Relaxed surfaces of AlTiLiLa4O10 (Cmc21)

Miller indices refer to the conventional cell with roughly a = 5.4 Å, b = 28.1 Å, c = 5.5 Å. A slab's termination, or an adsorbate's site, needn't be the most stable one. Unless it was free, the lattice is the bulk crystal's, which may come from another functional.

A (010) slab (4 Al, 16 La, 4 Li, 40 O and 4 Ti atoms), relaxed in r2SCAN:
68
Lattice="7.7227 0 0 0.081 7.7223 0 0 0 27.9986" pbc="T T F"
O 1.582 2.301 7.654
O 5.443 5.248 7.66
O 5.949 2.021 7.985
La 3.793 3.469 8.215
O 2.18 6.147 8.156
La 7.447 3.897 8.258
La 4.429 7.207 8.299
La 0.46 0.465 8.391
O 3.939 1.458 9.739
O 6.327 7.699 9.781
O 2.457 3.933 9.989
O 0.15 5.348 9.979
Ti 2.003 5.777 10.027
Ti 5.776 1.845 10.095
O 7.703 2.247 10.12
O 5.463 3.722 10.101
Li 2.015 2.025 10.341
Li 5.936 5.715 10.325
O 3.928 6.159 10.286
O 1.662 7.69 10.363
O 5.607 1.726 12.023
La 3.721 0.042 12.076
La 0.085 3.852 12.081
La 3.922 3.931 12.058
O 1.851 5.597 12.115
O 6.111 5.874 12.147
La 7.734 7.624 12.127
O 2.239 2.185 12.165
O 0.024 1.858 13.727
O 1.981 0.021 13.782
O 5.909 3.829 13.811
O 3.935 5.714 13.773
Al 5.853 5.777 13.947
Al 1.954 1.946 13.959
Al 5.817 1.912 13.999
Al 2.012 5.785 14.011
O 5.817 7.714 14.093
O 3.88 1.992 14.235
O 1.884 3.852 14.236
O 0.083 5.841 14.178
O 6.036 2.06 15.804
La 7.668 3.782 15.847
O 5.679 5.669 15.842
O 2.256 6.044 15.801
O 1.688 1.745 15.937
La 3.889 3.905 15.88
La 0.102 7.594 15.888
La 4.02 7.712 15.872
Li 5.749 1.98 17.625
O 7.758 5.425 17.612
Li 2.085 5.847 17.621
O 6.246 7.7 17.711
O 3.746 1.549 17.808
O 2.296 3.807 17.842
Ti 1.873 1.884 17.862
O 5.396 3.926 17.923
Ti 5.85 5.783 17.936
O 4.008 6.248 17.966
O 1.465 0.052 18.217
O 7.736 2.371 18.228
La 0.532 4.302 19.585
La 7.229 0.469 19.671
La 3.962 3.543 19.684
La 3.569 7.61 19.73
O 6.201 5.919 19.81
O 2.098 2.049 19.969
O 5.281 1.514 20.284
O 2.378 5.41 20.308

A (130) slab (6 Al, 24 La, 6 Li, 60 O and 6 Ti atoms), relaxed in r2SCAN:
102
Lattice="5.4894 0 0 0 16.2272 0 0 0 31.1587" pbc="T T F"
Li 2.706 11.403 8.165
O 3.099 13.15 8.529
O 3.974 10.328 8.932
O 1.26 10.689 8.989
La 5.35 12.764 8.959
O 0.889 14.795 9.007
O 0.234 7.988 9.128
La 2.664 8.242 9.336
Al 2.471 14.216 9.794
Ti 5.446 9.678 9.891
La 3.018 4.078 10.211
O 4.231 1.931 10.532
O 1.524 2.297 10.532
O 2.465 6.299 10.526
O 2.649 15.795 10.691
La 5.471 15.965 10.804
O 5.107 4.659 10.893
O 4.252 13.794 10.858
O 1.542 13.226 10.988
O 4.161 8.798 11.139
O 1.416 9.125 11.221
O 5.206 11.299 11.227
La 2.755 11.179 11.304
La 0.105 6.807 11.408
Ti 2.744 1.277 11.466
Al 0.009 12.917 12.129
La 0.027 2.903 12.462
Li 2.815 8.319 12.534
O 2.919 3.357 12.629
O 4.032 0.67 12.833
O 1.382 0.884 12.787
O 0.313 14.513 12.936
La 2.736 14.595 13.081
O 3.989 12.524 13.311
O 4.131 7.156 13.449
La 0.01 9.871 13.398
O 1.247 12.013 13.358
O 1.329 7.507 13.539
O 3.079 9.98 13.486
O 0.261 4.904 13.948
Li 0.037 16.16 13.94
La 2.731 5.246 14.086
Al 2.773 11.508 14.477
Ti 5.484 6.811 14.727
La 2.835 1.492 14.809
O 4.145 15.303 15.161
O 1.468 15.647 15.235
O 5.277 1.903 15.318
La 5.487 13.21 15.343
O 2.494 13.117 15.527
O 5.239 8.566 15.632
O 1.543 10.572 15.587
O 4.288 11.11 15.572
O 2.532 3.552 15.84
La 2.742 8.472 15.815
O 4.213 6.035 15.924
O 1.401 6.38 15.998
La 0.09 3.963 16.349
Ti 2.74 14.872 16.432
Al 0.029 10.174 16.681
La 5.476 0.209 17.072
O 3.005 0.551 17.211
Li 2.781 5.522 17.219
O 4.074 14.175 17.62
O 0.334 11.703 17.673
O 1.386 14.527 17.71
O 1.245 9.159 17.848
O 3.992 9.67 17.801
La 2.755 11.812 17.761
La 5.481 7.087 18.078
O 3.057 7.169 18.222
O 1.287 4.785 18.326
O 4.127 4.571 18.372
O 0.175 2.098 18.53
Li 0.07 13.364 18.625
La 2.772 2.552 18.697
Al 2.753 8.765 19.029
Ti 0 4.178 19.693
La 2.849 14.876 19.751
O 2.461 10.383 19.931
La 0.011 10.504 19.855
O 4.16 12.557 19.937
O 1.417 12.884 20.02
O 4.286 8.457 20.17
O 2.362 0.796 20.266
O 1.508 7.889 20.3
La 2.727 5.718 20.355
O 5.394 5.887 20.467
O 4.268 3.158 20.627
O 1.487 3.525 20.626
O 5.21 15.383 20.633
La 0.273 1.377 20.947
Ti 2.702 12.005 21.268
Al 5.216 7.467 21.365
La 5.408 13.44 21.823
O 2.979 13.694 22.031
O 3.634 6.887 22.152
La 2.605 8.919 22.2
O 4.004 10.994 22.17
O 1.229 11.354 22.227
O 0.354 8.532 22.629
Li 5.451 10.28 22.994

A (171) slab (8 Al, 32 La, 8 Li, 80 O and 8 Ti atoms), relaxed in r2SCAN with the first 54 atoms held:
136
Lattice="7.7227 0 0 -2.0724 19.4823 0 0 0 26.9841" pbc="T T F"
La -0.111 14.454 11.711
O 3.751 11.733 11.821
La 3.848 14.393 11.788
O 3.849 6.202 11.852
La 3.787 9.139 11.948
Ti 1.838 11.829 11.862
Li 5.755 11.762 11.875
O 3.926 0.761 11.958
Al 5.781 6.355 12.007
La -0.048 9.108 11.955
La -0.008 3.689 12.097
La 3.827 3.695 12.066
Al 1.919 6.419 12.069
O -0.016 12.035 12.095
Li 1.975 0.991 12.223
Ti 5.78 1.001 12.156
O -0.012 6.58 12.216
O -0.029 1.046 12.251
La 5.66 17.857 12.309
La 1.897 17.783 12.372
O 1.934 4.86 13.246
O 5.55 7.893 13.171
O 1.895 10.432 13.172
O 3.564 16.217 13.153
O 5.591 2.52 13.357
O 5.515 13.671 13.382
O -0.108 18.868 13.387
O 2.183 7.521 13.492
O 5.745 10.66 13.523
O 2.054 13.272 13.548
O 5.795 5.238 13.61
O 0.103 16.066 13.559
O 3.765 19.227 13.602
O 2.223 2.214 13.741
La 3.79 11.775 14.493
O 0.028 3.524 14.633
O -0.069 9.054 14.602
Ti 5.74 9.151 14.644
La 0.027 11.715 14.569
La 3.854 6.43 14.737
La -0.034 6.46 14.73
Li 1.934 9.084 14.656
O 5.756 17.565 14.74
La 0.006 1.016 14.847
Al 1.96 3.676 14.788
La 3.894 1.011 14.878
Al 5.821 3.741 14.851
O 3.886 9.357 14.876
Ti -0.113 17.805 14.937
O 3.89 3.902 14.997
Li 3.804 17.795 15.004
O 1.8 17.85 15.032
La 1.84 15.179 15.09
La 5.799 15.105 15.153
O 5.7 15.912 7.835
O 1.887 12.262 8.119
O 5.736 10.617 8.274
O 1.867 18.319 8.342
O 2.018 1.875 8.396
O 1.891 7.316 8.368
O 5.529 18.534 8.407
La 3.807 17.141 8.84
O 0.151 3.934 8.908
La -0.102 17.127 8.898
Li 1.863 14.096 9.017
La -0.067 11.797 9.066
O -0.139 14.459 9.092
O 3.733 4.028 9.164
La 3.782 11.705 9.158
O 3.766 14.677 9.217
Ti 5.695 14.716 9.163
Ti 1.926 3.471 9.266
O -0.031 8.949 9.25
La 0.035 6.327 9.384
La 3.697 6.402 9.415
Al 1.835 8.852 9.387
O 3.734 9.082 9.36
Al 5.795 9.226 9.391
La 3.749 0.754 9.539
Li 5.798 3.669 9.515
La 0.107 0.859 9.555
O 5.74 7.482 10.225
O 5.674 13.027 10.153
O 1.715 10.497 10.392
O -0.222 18.979 10.413
O 5.787 2.05 10.489
O 1.748 5.262 10.572
O 5.771 15.948 10.676
O 1.335 16.314 10.723
O 1.854 13.348 10.782
O 1.92 2.599 10.894
O 6.004 4.896 10.929
O 1.899 7.877 10.918
O 5.829 10.054 10.943
O 3.898 18.738 10.866
O 5.829 2.142 15.898
O 1.735 5.28 15.886
O -0.09 13.626 15.926
O -0.25 19.411 15.937
O 5.77 7.72 15.971
O 1.703 10.905 16.129
O 5.943 10.507 16.233
O 4.011 13.279 16.198
O 3.795 16.141 16.208
O 6.055 4.828 16.313
O 1.972 2.583 16.458
O 1.967 8.001 16.527
O -0.079 16.631 16.454
O 3.863 19.034 16.88
La 3.923 9.034 17.223
La 0.099 9.352 17.213
Li 5.89 6.403 17.309
Li -0.047 15.001 17.421
Al 1.955 0.868 17.474
O 3.846 1.062 17.475
Al 5.825 1.241 17.497
La 3.937 3.767 17.536
Ti 1.87 6.247 17.509
O 0.104 1.195 17.622
La 0.006 3.656 17.587
O 3.811 6.411 17.555
O 1.882 14.973 17.617
La 1.91 17.786 17.642
O 5.754 15.077 17.737
La 5.707 17.74 17.74
O 0.1 6.706 17.807
La 5.606 12.442 17.946
La 2.012 12.456 17.93
Ti 3.813 15.179 17.977
O 3.826 10.913 18.336
O 5.765 2.716 18.521
O 1.938 4.685 18.53
O -0.02 11.285 18.466
O -0.081 18.837 18.491
O 3.764 16.811 18.842
O 3.823 13.641 18.988

A (150) slab (6 Al, 24 La, 6 Li, 60 O and 6 Ti atoms), relaxed in r2SCAN with the first 36 atoms held:
102
Lattice="5.4894 0 0 0 19.5283 0 0 0 26.981" pbc="T T F"
O 1.38 3.271 11.354
O 4.125 3.643 11.724
O 2.433 5.746 11.864
La 5.441 5.781 11.898
Li 2.779 17.451 11.853
O 4.086 7.978 12.187
O 0.259 13.947 12.241
Al 0.013 2.545 12.546
O 1.399 8.272 12.47
La 2.84 10.31 12.501
La 2.702 14.251 12.535
O 4.144 16.231 12.612
O 5.185 10.731 12.908
O 1.341 16.523 12.897
La 5.479 18.785 13.143
Ti 2.7 7.131 13.204
O 3.128 18.841 13.197
O 1.38 1.378 13.311
O 4.125 1.759 13.67
O 0.383 3.824 13.784
La 2.734 3.88 13.838
Ti 5.445 15.534 13.777
O 4.086 6.143 14.084
O 2.44 11.934 14.073
Al 2.757 0.592 14.435
O 1.399 6.435 14.369
La 5.447 8.414 14.446
La 0.095 12.356 14.48
O 4.144 14.393 14.511
O 3.004 8.718 14.74
O 1.341 14.687 14.794
Li 0.034 5.214 15.128
La 2.697 16.884 15.083
O 5.178 16.919 15.117
O 1.38 19.022 15.257
O 4.125 19.394 15.627
O 4.99 7.24 7.556
O 2.379 9.209 8.075
La 5.441 9.347 8.137
Li 2.735 1.638 8.229
O 4.143 11.643 8.332
O 1.462 11.992 8.479
O 0.304 17.695 8.565
O 3.966 0.385 8.676
La 2.961 13.795 8.669
O 1.21 0.928 8.902
Al 5.453 6.256 8.887
La 2.664 17.916 8.85
Ti 2.679 10.733 9.057
O 3.142 3.001 9.329
O 5.106 14.248 9.298
La 5.438 2.916 9.419
O 1.225 5.096 9.372
Ti 5.436 19.223 9.601
O 4.052 5.561 9.765
O 2.499 15.772 9.891
O 0.413 7.581 9.977
La 2.755 7.7 10.02
O 4.065 9.82 10.17
Al 2.713 4.359 10.446
O 1.427 10.18 10.431
La 5.48 12.154 10.479
La 0.061 16.084 10.536
O 4.185 18.181 10.665
O 2.962 12.639 10.821
O 1.426 18.541 10.819
La 2.721 1.083 11.226
O 5.163 1.199 11.188
Li 0.042 9.05 11.294
Li 2.787 13.616 15.687
O 2.418 1.938 15.793
La 5.466 2.054 15.755
O 4.171 4.125 16.162
O 0.217 10.026 16.16
O 1.441 4.484 16.316
La 2.806 6.582 16.445
La 2.736 10.511 16.502
Al 5.457 18.306 16.535
O 4.172 12.485 16.55
O 1.32 12.845 16.811
La 0.01 14.966 16.961
O 3.158 15.084 17.004
O 5.243 6.894 17.09
O 1.307 17.105 17.216
Ti 2.691 3.442 17.38
La 2.694 0.221 17.562
O 3.97 17.569 17.609
O 0.397 0.136 17.652
O 2.362 8.417 17.683
Ti 5.423 11.933 17.924
O 3.955 2.209 18.079
La 5.409 4.75 18.131
Al 2.708 16.409 18.094
O 1.221 2.752 18.305
La 0.216 8.87 18.312
O 3.049 4.97 18.416
O 4.206 10.674 18.502
O 1.399 11.022 18.649
Li 5.48 1.499 18.752
La 2.696 13.319 18.844
O 5.123 13.456 18.906
O 2.246 15.426 19.425
